Relaxed structures from a DFT study of Nb at the Σ5 (210)[001] symmetric tilt grain boundary in bcc Mo

They can include metastable forms and reference structures, such as a clean host or a free molecule. Learned potentials proposed many of the starting structures, and made any amorphous part.

A slab (Mo145Nb), relaxed in r2SCAN with the first 21 atoms held:
146
Lattice="12.6031 0 0 0 7.0453 0 0 0 38.36" pbc="T T F"
Mo 2.376 6.385 17.696
Mo 5.518 6.445 17.735
Mo 8.611 6.407 17.716
Mo 11.773 6.369 17.674
Mo 0.765 4.234 18.107
Mo 3.894 4.19 18.112
Mo 7.087 4.167 18.13
Mo 10.257 4.192 18.113
Mo 11.947 1.785 18.876
Mo 1.913 1.766 19.008
Mo 9.458 1.677 19.153
Mo 4.397 1.759 19.28
Mo 6.964 1.787 19.431
Mo 2.398 4.194 20.187
Mo 5.528 4.236 20.19
Mo 8.638 4.195 20.188
Mo 11.805 4.174 20.171
Mo 0.776 6.447 20.563
Mo 3.915 6.391 20.597
Mo 7.118 6.372 20.633
Mo 10.282 6.41 20.575
Mo 5.481 4.863 6.5
Mo 8.65 4.86 6.497
Mo 0.768 2.692 7.139
Mo 3.972 2.865 7.113
Mo 7.067 2.87 7.06
Mo 10.162 2.867 7.109
Mo 2.328 0.792 7.703
Mo 5.485 0.786 7.721
Mo 8.65 0.785 7.716
Mo 11.809 0.793 7.699
Mo 7.067 5.638 8.32
Mo 3.933 5.657 8.335
Mo 10.202 5.658 8.33
Mo 0.767 5.75 8.42
Mo 2.341 3.553 9.048
Mo 11.796 3.554 9.044
Mo 5.493 3.53 9.12
Mo 8.641 3.529 9.116
Mo 0.767 1.428 9.794
Mo 3.904 1.416 9.778
Mo 7.067 1.398 9.782
Mo 10.232 1.416 9.771
Mo 2.331 6.349 10.459
Mo 5.479 6.35 10.503
Mo 8.655 6.349 10.497
Mo 11.806 6.35 10.455
Mo 0.767 4.24 11.176
Mo 3.911 4.248 11.189
Mo 7.066 4.25 11.216
Mo 10.224 4.248 11.18
Mo 2.346 2.128 11.891
Mo 5.497 2.128 11.915
Mo 8.636 2.127 11.91
Mo 11.791 2.127 11.886
Mo 0.77 0.017 12.575
Mo 3.926 0.021 12.603
Mo 7.065 0.026 12.628
Mo 10.208 0.02 12.59
Mo 2.346 4.964 13.306
Mo 5.496 4.954 13.329
Mo 8.637 4.955 13.322
Mo 11.792 4.964 13.295
Mo 7.066 2.85 14.026
Mo 0.768 2.857 13.96
Mo 3.921 2.855 13.999
Mo 10.214 2.856 13.978
Mo 2.351 0.713 14.714
Mo 5.496 0.71 14.736
Mo 8.633 0.708 14.724
Mo 11.792 0.712 14.699
Mo 0.769 5.675 15.411
Mo 3.923 5.681 15.441
Mo 10.214 5.675 15.427
Mo 7.065 5.685 15.47
Mo 5.485 3.545 16.111
Mo 8.659 3.546 16.102
Mo 2.324 3.555 16.085
Mo 11.808 3.55 16.071
Mo 0.764 1.406 16.666
Mo 10.239 1.411 16.7
Mo 3.874 1.421 16.77
Mo 7.082 1.432 16.865
Mo 11.808 1.436 21.439
Mo 2.418 1.423 21.521
Mo 5.528 1.41 21.633
Mo 8.656 1.414 21.605
Mo 0.802 3.544 22.182
Mo 3.967 3.557 22.212
Mo 7.088 3.55 22.228
Mo 10.234 3.552 22.196
Mo 11.828 5.69 22.832
Mo 2.368 5.685 22.856
Mo 5.521 5.677 22.888
Mo 8.679 5.678 22.877
Mo 0.794 0.713 23.562
Mo 3.94 0.714 23.585
Mo 7.101 0.715 23.605
Mo 10.261 0.711 23.573
Mo 2.369 2.857 24.292
Mo 5.523 2.862 24.342
Mo 8.677 2.858 24.328
Mo 11.827 2.855 24.274
Mo 0.794 4.95 24.958
Mo 3.943 4.963 24.993
Mo 7.1 4.963 24.998
Mo 10.254 4.958 24.982
Mo 2.364 0.03 25.691
Mo 5.522 0.027 25.723
Mo 8.68 0.025 25.716
Mo 11.83 0.03 25.677
Mo 0.795 2.138 26.386
Mo 3.945 2.126 26.406
Mo 7.1 2.133 26.421
Mo 10.252 2.125 26.4
Mo 2.371 4.255 27.096
Mo 5.53 4.256 27.12
Mo 8.669 4.255 27.114
Mo 11.823 4.254 27.088
Mo 0.795 6.353 27.767
Mo 3.953 6.355 27.823
Mo 7.099 6.358 27.849
Mo 10.243 6.353 27.816
Mo 2.368 1.409 28.531
Mo 5.525 1.431 28.538
Mo 8.674 1.43 28.532
Mo 11.827 1.408 28.526
Mo 0.796 3.537 29.178
Mo 3.947 3.534 29.198
Mo 10.249 3.534 29.192
Mo 7.098 3.549 29.254
Mo 5.502 5.683 29.937
Mo 8.694 5.681 29.933
Mo 2.371 5.659 29.967
Mo 11.825 5.657 29.964
Mo 0.796 0.777 30.572
Mo 3.96 0.81 30.607
Mo 10.236 0.81 30.6
Nb 7.098 0.733 30.732
Mo 5.455 2.899 31.206
Mo 8.742 2.897 31.203
Mo 2.345 2.886 31.267
Mo 11.849 2.884 31.264
Mo 3.896 4.917 31.799
Mo 10.298 4.92 31.795
Mo 0.793 4.776 31.856

A slab (Mo145Nb), relaxed in r2SCAN with the first 21 atoms held:
146
Lattice="12.6031 0 0 0 7.0453 0 0 0 38.36" pbc="T T F"
Mo 2.376 6.385 17.696
Mo 5.518 6.445 17.735
Mo 8.611 6.407 17.716
Mo 11.773 6.369 17.674
Mo 0.765 4.234 18.107
Mo 3.894 4.19 18.112
Mo 7.087 4.167 18.13
Mo 10.257 4.192 18.113
Mo 11.947 1.785 18.876
Mo 1.913 1.766 19.008
Mo 9.458 1.677 19.153
Mo 4.397 1.759 19.28
Mo 6.964 1.787 19.431
Mo 2.398 4.194 20.187
Mo 5.528 4.236 20.19
Mo 8.638 4.195 20.188
Mo 11.805 4.174 20.171
Mo 0.776 6.447 20.563
Mo 3.915 6.391 20.597
Mo 7.118 6.372 20.633
Mo 10.282 6.41 20.575
Mo 5.486 4.879 6.504
Mo 8.647 4.875 6.5
Mo 0.768 2.678 7.14
Mo 3.975 2.877 7.115
Mo 7.069 2.873 7.064
Mo 10.162 2.88 7.111
Mo 2.361 0.805 7.685
Mo 5.498 0.796 7.721
Mo 8.638 0.794 7.717
Mo 11.778 0.806 7.681
Mo 7.067 5.643 8.325
Nb 0.768 5.698 8.27
Mo 3.938 5.669 8.342
Mo 10.199 5.67 8.337
Mo 2.352 3.538 9.064
Mo 5.496 3.534 9.122
Mo 8.641 3.533 9.118
Mo 11.786 3.539 9.061
Mo 0.768 1.403 9.79
Mo 3.906 1.422 9.781
Mo 7.068 1.404 9.785
Mo 10.232 1.422 9.774
Mo 2.341 6.354 10.465
Mo 5.485 6.352 10.507
Mo 8.651 6.352 10.501
Mo 11.798 6.355 10.461
Mo 0.768 4.247 11.159
Mo 3.915 4.249 11.193
Mo 10.222 4.25 11.184
Mo 7.068 4.252 11.218
Mo 2.345 2.13 11.895
Mo 5.497 2.129 11.918
Mo 8.639 2.128 11.913
Mo 11.795 2.128 11.889
Mo 0.771 0.015 12.575
Mo 3.921 0.021 12.598
Mo 7.066 0.027 12.629
Mo 10.215 0.02 12.585
Mo 2.347 4.962 13.307
Mo 5.496 4.954 13.332
Mo 8.638 4.955 13.325
Mo 11.794 4.962 13.297
Mo 0.768 2.857 13.957
Mo 3.92 2.853 13.998
Mo 7.067 2.851 14.026
Mo 10.216 2.854 13.978
Mo 2.35 0.711 14.712
Mo 5.496 0.711 14.74
Mo 8.633 0.708 14.728
Mo 11.793 0.711 14.698
Mo 0.769 5.674 15.41
Mo 3.922 5.68 15.437
Mo 10.216 5.675 15.424
Mo 7.066 5.684 15.47
Mo 5.486 3.545 16.114
Mo 8.66 3.546 16.105
Mo 11.808 3.549 16.072
Mo 2.324 3.553 16.086
Mo 0.764 1.406 16.665
Mo 10.24 1.41 16.7
Mo 3.875 1.42 16.77
Mo 7.083 1.432 16.861
Mo 11.807 1.436 21.444
Mo 2.418 1.424 21.523
Mo 5.529 1.411 21.633
Mo 8.655 1.416 21.605
Mo 0.802 3.544 22.18
Mo 3.968 3.558 22.212
Mo 7.088 3.551 22.226
Mo 10.234 3.553 22.195
Mo 11.829 5.689 22.835
Mo 2.368 5.684 22.858
Mo 5.521 5.679 22.887
Mo 8.68 5.68 22.876
Mo 0.795 0.713 23.563
Mo 3.939 0.715 23.581
Mo 7.102 0.717 23.603
Mo 10.263 0.712 23.568
Mo 2.37 2.858 24.296
Mo 5.522 2.866 24.34
Mo 8.68 2.862 24.326
Mo 11.829 2.857 24.278
Mo 0.795 4.95 24.958
Mo 3.942 4.967 24.991
Mo 7.101 4.965 24.992
Mo 10.257 4.962 24.98
Mo 2.364 0.032 25.694
Mo 5.521 0.029 25.721
Mo 8.683 0.028 25.713
Mo 11.832 0.032 25.68
Mo 0.797 2.138 26.386
Mo 3.942 2.127 26.4
Mo 7.101 2.135 26.416
Mo 10.257 2.126 26.394
Mo 2.371 4.258 27.098
Mo 5.53 4.258 27.124
Mo 8.672 4.257 27.117
Mo 11.826 4.256 27.091
Mo 7.101 6.349 27.823
Mo 0.796 6.351 27.77
Mo 3.958 6.356 27.828
Mo 10.241 6.354 27.82
Mo 2.376 1.412 28.535
Mo 5.536 1.43 28.534
Mo 8.666 1.429 28.529
Mo 11.823 1.411 28.53
Mo 0.798 3.537 29.181
Mo 3.951 3.531 29.196
Mo 10.248 3.531 29.191
Mo 7.1 3.573 29.245
Mo 2.379 5.66 29.97
Mo 5.527 5.704 29.956
Mo 8.673 5.703 29.951
Mo 11.82 5.658 29.966
Mo 0.798 0.775 30.57
Mo 3.968 0.809 30.608
Mo 7.1 0.771 30.573
Mo 10.231 0.808 30.603
Mo 5.473 2.878 31.191
Mo 8.727 2.877 31.188
Mo 2.351 2.888 31.271
Mo 11.847 2.886 31.268
Mo 3.909 4.897 31.799
Mo 10.292 4.898 31.795
Mo 0.796 4.779 31.853

A slab (Mo145Nb), relaxed in r2SCAN with the first 21 atoms held:
146
Lattice="12.6031 0 0 0 7.0453 0 0 0 38.36" pbc="T T F"
Mo 2.376 6.385 17.696
Mo 5.518 6.445 17.735
Mo 8.611 6.407 17.716
Mo 11.773 6.369 17.674
Mo 0.765 4.234 18.107
Mo 3.894 4.19 18.112
Mo 7.087 4.167 18.13
Mo 10.257 4.192 18.113
Mo 11.947 1.785 18.876
Mo 1.913 1.766 19.008
Mo 9.458 1.677 19.153
Mo 4.397 1.759 19.28
Mo 6.964 1.787 19.431
Mo 2.398 4.194 20.187
Mo 5.528 4.236 20.19
Mo 8.638 4.195 20.188
Mo 11.805 4.174 20.171
Mo 0.776 6.447 20.563
Mo 3.915 6.391 20.597
Mo 7.118 6.372 20.633
Mo 10.282 6.41 20.575
Mo 5.481 4.86 6.5
Mo 8.651 4.857 6.497
Mo 0.768 2.689 7.138
Mo 3.972 2.862 7.113
Mo 7.067 2.867 7.06
Mo 10.162 2.864 7.109
Mo 2.329 0.789 7.702
Mo 5.486 0.784 7.721
Mo 8.65 0.783 7.717
Mo 11.809 0.791 7.699
Mo 7.067 5.635 8.32
Mo 3.933 5.654 8.335
Mo 10.202 5.656 8.33
Mo 0.767 5.747 8.42
Mo 2.341 3.55 9.048
Mo 11.796 3.551 9.044
Mo 5.494 3.528 9.12
Mo 8.642 3.527 9.116
Mo 0.767 1.425 9.794
Mo 3.904 1.414 9.778
Mo 7.067 1.395 9.782
Mo 10.232 1.414 9.771
Mo 2.331 6.347 10.459
Mo 5.479 6.347 10.503
Mo 8.656 6.347 10.497
Mo 11.806 6.347 10.455
Mo 0.767 4.238 11.176
Mo 3.912 4.246 11.189
Mo 7.067 4.248 11.216
Mo 10.224 4.247 11.18
Mo 2.347 2.126 11.891
Mo 5.497 2.126 11.915
Mo 8.637 2.126 11.91
Mo 11.792 2.125 11.886
Mo 0.77 0.016 12.575
Mo 3.926 0.019 12.603
Mo 7.065 0.025 12.628
Mo 10.208 0.018 12.59
Mo 2.346 4.962 13.305
Mo 5.496 4.952 13.329
Mo 8.637 4.953 13.322
Mo 11.793 4.962 13.295
Mo 7.067 2.849 14.026
Mo 0.768 2.855 13.96
Mo 3.921 2.853 13.999
Mo 10.214 2.855 13.978
Mo 2.351 0.712 14.714
Mo 5.496 0.709 14.736
Mo 8.633 0.706 14.724
Mo 11.792 0.711 14.699
Mo 0.769 5.674 15.411
Mo 3.923 5.68 15.441
Mo 10.214 5.674 15.427
Mo 7.065 5.684 15.47
Mo 5.486 3.544 16.111
Mo 8.659 3.546 16.102
Mo 11.808 3.55 16.071
Mo 2.324 3.554 16.085
Mo 0.764 1.405 16.666
Mo 10.239 1.411 16.7
Mo 3.875 1.42 16.77
Mo 7.082 1.431 16.865
Mo 11.808 1.435 21.443
Mo 2.417 1.422 21.523
Mo 5.528 1.409 21.633
Mo 8.656 1.413 21.604
Mo 0.803 3.542 22.181
Mo 7.088 3.55 22.227
Mo 3.967 3.557 22.214
Mo 10.234 3.551 22.195
Mo 11.829 5.686 22.835
Mo 2.369 5.682 22.858
Mo 5.521 5.676 22.886
Mo 8.68 5.677 22.876
Mo 0.795 0.711 23.565
Mo 3.939 0.712 23.582
Mo 7.101 0.714 23.603
Mo 10.262 0.709 23.569
Mo 2.37 2.854 24.296
Mo 5.521 2.863 24.339
Mo 8.679 2.857 24.325
Mo 11.828 2.853 24.278
Mo 0.795 4.947 24.962
Mo 3.942 4.963 24.994
Mo 7.102 4.961 24.994
Mo 10.257 4.958 24.982
Mo 2.364 0.026 25.696
Mo 5.522 0.024 25.72
Mo 8.683 0.023 25.714
Mo 11.832 0.026 25.68
Mo 0.796 2.133 26.39
Mo 3.942 2.122 26.402
Mo 7.102 2.131 26.417
Mo 10.258 2.124 26.397
Mo 8.673 4.25 27.113
Mo 11.825 4.248 27.092
Mo 2.371 4.251 27.1
Mo 5.529 4.251 27.124
Mo 0.793 6.346 27.775
Mo 3.958 6.349 27.832
Mo 7.103 6.344 27.825
Mo 10.242 6.351 27.818
Mo 2.373 1.407 28.54
Mo 5.536 1.424 28.533
Mo 8.668 1.428 28.522
Mo 11.824 1.409 28.526
Mo 0.801 3.53 29.183
Mo 3.951 3.526 29.196
Mo 10.247 3.537 29.214
Mo 7.099 3.565 29.246
Mo 8.676 5.697 29.926
Mo 2.385 5.651 29.972
Mo 5.525 5.691 29.957
Mo 11.832 5.654 29.953
Mo 0.8 0.779 30.574
Mo 3.974 0.804 30.608
Mo 7.107 0.78 30.574
Mo 10.231 0.79 30.605
Mo 8.706 2.834 31.189
Mo 5.477 2.863 31.197
Mo 2.364 2.883 31.278
Mo 11.846 2.861 31.267
Mo 3.91 4.888 31.802
Mo 0.787 4.756 31.854
Nb 10.297 4.973 31.889
